Relaxed point defects in Y3AgN (Pm-3m)

Each is one defect in a periodic cell, named by the atoms that it adds and removes. Nearby atoms may have rearranged, and its site needn't be the most stable one. Unless it was free, the lattice is the bulk crystal's, which may come from another functional.

One N vacancy (Ag10N9Y30), relaxed in r2SCAN:
49
Lattice="-4.7894 0 -9.5789 4.7894 -9.5789 0 -9.5789 -9.5789 -4.7894" pbc="T T T"
Y -7.344 -14.359 -12.572
Y -9.579 -11.974 -11.974
N -7.203 -12.028 -11.98
N -11.954 -11.919 -11.968
Y -9.495 -6.891 -11.989
Y -7.302 -9.576 -11.66
Y -11.814 -9.588 -11.375
Ag -4.694 -9.67 -9.709
Ag -4.736 -14.354 -9.553
Y -7.265 -12.477 -9.586
Y -2.395 -11.974 -9.579
Y -2.375 -7.522 -9.634
Y -7.254 -16.168 -9.464
Ag -9.497 -9.518 -9.498
Y -7.204 -6.846 -9.524
Ag -4.884 -4.699 -9.449
Y -6.873 -9.614 -7.717
Y -2.277 -4.792 -7.497
Y -4.779 -2.237 -7.323
Y -4.789 -16.763 -7.184
N -7.184 -11.974 -7.184
Y -9.547 -11.615 -7.231
Y -2.787 -9.623 -7.165
Y -0.084 -7.477 -7.169
N -7.134 -7.206 -7.197
N -2.388 -7.219 -7.22
Y -4.747 -6.954 -7.217
Y -4.821 -12.332 -7.137
N -2.401 -11.967 -7.147
Y -2.275 -14.341 -6.807
Y -7.496 -14.333 -6.651
Ag -4.871 -14.43 -4.871
Y -7.114 -7.779 -4.905
Ag -0.12 -4.816 -4.895
Y -7.104 -11.47 -4.783
Ag -0.029 -9.523 -4.801
Y -2.395 -7.184 -4.789
Ag -4.761 -4.845 -4.778
Y -2.563 -2.769 -4.833
Y -2.226 -11.599 -4.746
Ag -4.669 -9.552 -4.683
Y 2.275 -9.606 -2.771
Y -0.043 -7.414 -2.362
N 2.344 -7.163 -2.381
N -2.401 -7.149 -2.359
Y -2.002 -4.745 -2.414
N -2.389 -2.401 -2.432
Y -0.011 -12.131 -2.256
Ag 4.736 -9.593 -0.026
